Relaxed structures from a DFT study of these cases:
- the A step (close-packed, with a square microfacet) on the (111) surface of NiSi2; fluorite structure, unreconstructed, terrace ending in a whole Si-Ni-Si layer, one layer high, from the vicinal (112) surface with terraces 8.8 Å wide
- the (112) surface of NiSi2; fluorite structure, unreconstructed, terrace ending in a whole Si-Ni-Si layer, vicinal to (111)

They can include metastable forms, forms that only their symmetry keeps from distorting, and reference structures, such as a clean host or a free molecule. Many lattices were held, and may come from another functional.

A slab (15 Ni and 32 Si atoms), relaxed in PBEsol:
47
Lattice="3.8125 0 0 0 9.3387 0 0 0 29.6" pbc="T T F"
Si 0 5.372 6.259
Si 1.906 3.891 7.084
Ni 1.906 6.293 7.209
Si 1.906 8.613 7.177
Si 0 2.479 8.093
Ni 0 0.138 8.196
Si 0 7.147 8.178
Si 1.906 0.885 9.273
Si 1.906 5.515 9.324
Ni 1.906 3.207 9.404
Si 0 3.967 10.419
Ni 0 6.325 10.397
Si 0 8.677 10.359
Ni 1.906 0.056 11.512
Si 1.906 2.391 11.525
Si 1.906 7.064 11.497
Si 0 0.816 12.604
Ni 0 3.158 12.626
Si 0 5.495 12.578
Si 1.906 3.908 13.716
Ni 1.906 6.242 13.692
Si 1.906 8.581 13.695
Ni 0 0 14.8
Si 0 2.338 14.808
Si 0 7 14.792
Si 1.906 0.758 15.905
Ni 1.906 3.097 15.908
Si 1.906 5.431 15.884
Si 0 3.844 17.022
Ni 0 6.181 16.974
Si 0 8.522 16.996
Si 1.906 2.275 18.103
Si 1.906 6.948 18.075
Ni 1.906 9.283 18.088
Si 0 0.661 19.241
Ni 0 3.014 19.203
Si 0 5.371 19.181
Ni 1.906 6.131 20.196
Si 1.906 3.824 20.276
Si 1.906 8.454 20.327
Si 0 2.191 21.422
Ni 0 9.201 21.404
Si 0 6.86 21.507
Si 1.906 0.726 22.423
Ni 1.906 3.046 22.391
Si 1.906 5.447 22.516
Si 0 3.967 23.341

A slab (10 Ni and 22 Si atoms), relaxed in PBEsol:
32
Lattice="3.8125 0 0 0 9.3387 0 0 0 24.1" pbc="T T F"
Si 2.859 3.844 6.239
Si 0.953 2.346 7.086
Ni 0.953 4.748 7.206
Si 0.953 7.062 7.158
Si 2.859 0.92 8.101
Si 2.859 5.59 8.182
Ni 2.859 7.925 8.166
Si 0.953 3.951 9.318
Si 0.953 8.651 9.261
Ni 0.953 1.643 9.405
Si 2.859 7.099 10.327
Si 2.859 2.386 10.439
Ni 2.859 4.749 10.396
Si 0.953 0.792 11.522
Si 0.953 5.457 11.519
Ni 0.953 7.794 11.471
Ni 2.859 1.544 12.629
Si 2.859 3.881 12.581
Si 2.859 8.547 12.578
Ni 0.953 4.59 13.704
Si 0.953 6.953 13.661
Si 0.953 2.24 13.773
Ni 2.859 7.695 14.695
Si 2.859 0.687 14.839
Si 2.859 5.388 14.782
Ni 0.953 1.413 15.934
Si 0.953 3.749 15.918
Si 0.953 8.418 15.999
Si 2.859 2.276 16.942
Ni 2.859 4.591 16.894
Si 2.859 6.993 17.014
Si 0.953 5.495 17.861

A slab (15 Ni and 30 Si atoms), relaxed in PBEsol:
45
Lattice="3.8125 0 0 0 9.3387 0 0 0 27.4" pbc="T T F"
Si 1.906 4.014 6.074
Si 1.906 8.646 6.093
Ni 1.906 6.322 6.165
Si 0 2.552 6.926
Si 0 7.15 7.027
Ni 0 0.193 7.127
Si 1.906 0.91 8.172
Si 1.906 5.524 8.218
Ni 1.906 3.213 8.314
Si 0 8.676 9.24
Si 0 3.977 9.311
Ni 0 6.335 9.316
Ni 1.906 0.053 10.408
Si 1.906 2.388 10.416
Si 1.906 7.068 10.396
Si 0 0.817 11.497
Ni 0 3.164 11.525
Si 0 5.5 11.483
Si 1.906 3.916 12.613
Ni 1.906 6.249 12.604
Si 1.906 8.582 12.585
Ni 0 0 13.7
Si 0 2.339 13.699
Si 0 7 13.701
Si 1.906 0.757 14.815
Ni 1.906 3.09 14.796
Si 1.906 5.422 14.787
Si 0 3.839 15.917
Ni 0 6.175 15.875
Si 0 8.521 15.903
Si 1.906 2.27 17.004
Si 1.906 6.951 16.984
Ni 1.906 9.285 16.992
Ni 0 3.003 18.084
Si 0 5.362 18.089
Si 0 0.663 18.16
Ni 1.906 6.126 19.086
Si 1.906 3.815 19.182
Si 1.906 8.428 19.228
Ni 0 9.146 20.273
Si 0 2.188 20.373
Si 0 6.787 20.474
Ni 1.906 3.016 21.235
Si 1.906 0.693 21.307
Si 1.906 5.325 21.326

A slab (11 Ni and 22 Si atoms), relaxed in PBEsol:
33
Lattice="3.8125 0 0 0 9.3387 0 0 0 23" pbc="T T F"
Si 1.906 0.883 6.07
Si 1.906 5.513 6.089
Ni 1.906 3.192 6.165
Si 0 8.759 6.926
Si 0 4.02 7.041
Ni 0 6.398 7.124
Si 1.906 2.391 8.222
Si 1.906 7.114 8.172
Ni 1.906 0.085 8.303
Si 0 5.534 9.241
Si 0 0.837 9.312
Ni 0 3.196 9.325
Si 1.906 3.926 10.418
Ni 1.906 6.246 10.391
Si 1.906 8.573 10.4
Ni 0 0 11.5
Si 0 2.342 11.497
Si 0 6.997 11.503
Si 1.906 0.766 12.6
Ni 1.906 3.093 12.609
Si 1.906 5.413 12.582
Ni 0 6.143 13.675
Si 0 8.501 13.688
Si 0 3.805 13.759
Ni 1.906 9.254 14.697
Si 1.906 2.225 14.828
Si 1.906 6.948 14.778
Ni 0 2.941 15.876
Si 0 5.319 15.959
Si 0 0.58 16.074
Ni 1.906 6.147 16.835
Si 1.906 3.826 16.911
Si 1.906 8.456 16.93

A slab (16 Ni and 30 Si atoms), relaxed in PBEsol:
46
Lattice="3.8125 0 0 0 9.3387 0 0 0 28.5" pbc="T T F"
Si 2.859 7.092 6.104
Ni 2.859 4.858 6.202
Si 0.953 5.534 7.081
Si 0.953 0.838 7.172
Ni 0.953 7.887 7.171
Ni 2.859 1.656 8.205
Si 2.859 3.954 8.208
Si 2.859 8.682 8.177
Si 0.953 2.426 9.265
Si 0.953 7.078 9.29
Ni 0.953 4.76 9.369
Si 2.859 0.855 10.363
Si 2.859 5.509 10.409
Ni 2.859 7.85 10.396
Ni 0.953 1.607 11.483
Si 0.953 3.94 11.51
Si 0.953 8.604 11.498
Si 2.859 2.355 12.602
Ni 2.859 4.7 12.611
Si 2.859 7.038 12.583
Si 0.953 0.792 13.682
Si 0.953 5.455 13.701
Ni 0.953 7.79 13.701
Ni 2.859 1.549 14.799
Si 2.859 3.884 14.799
Si 2.859 8.547 14.818
Si 0.953 2.301 15.917
Ni 0.953 4.639 15.889
Si 0.953 6.984 15.898
Si 2.859 0.734 17.002
Si 2.859 5.398 16.99
Ni 2.859 7.731 17.017
Ni 0.953 1.488 18.104
Si 0.953 3.83 18.091
Si 0.953 8.484 18.137
Ni 2.859 4.579 19.131
Si 2.859 2.261 19.21
Si 2.859 6.912 19.235
Si 0.953 0.657 20.323
Si 0.953 5.385 20.292
Ni 0.953 7.682 20.295
Ni 2.859 1.452 21.329
Si 2.859 8.501 21.328
Si 2.859 3.805 21.419
Ni 0.953 4.481 22.298
Si 0.953 2.247 22.396

A slab (12 Ni and 22 Si atoms), relaxed in PBEsol:
34
Lattice="3.8125 0 0 0 9.3387 0 0 0 24.1" pbc="T T F"
Si 2.859 3.983 6.093
Ni 2.859 1.743 6.207
Si 0.953 2.417 7.097
Ni 0.953 4.773 7.166
Si 0.953 7.061 7.165
Si 2.859 0.834 8.212
Si 2.859 5.557 8.177
Ni 2.859 7.875 8.202
Si 0.953 3.955 9.285
Si 0.953 8.637 9.262
Ni 0.953 1.637 9.378
Si 2.859 2.371 10.435
Ni 2.859 4.72 10.398
Si 2.859 7.062 10.357
Si 0.953 0.799 11.513
Si 0.953 5.461 11.515
Ni 0.953 7.807 11.469
Ni 2.859 1.531 12.631
Si 2.859 3.878 12.585
Si 2.859 8.54 12.587
Si 0.953 2.277 13.743
Ni 0.953 4.619 13.702
Si 0.953 6.967 13.665
Ni 2.859 7.702 14.722
Si 2.859 0.702 14.838
Si 2.859 5.383 14.815
Ni 0.953 1.464 15.898
Si 0.953 3.782 15.923
Si 0.953 8.505 15.888
Si 2.859 2.278 16.935
Ni 2.859 4.566 16.934
Si 2.859 6.921 17.003
Ni 0.953 7.596 17.893
Si 0.953 5.356 18.007
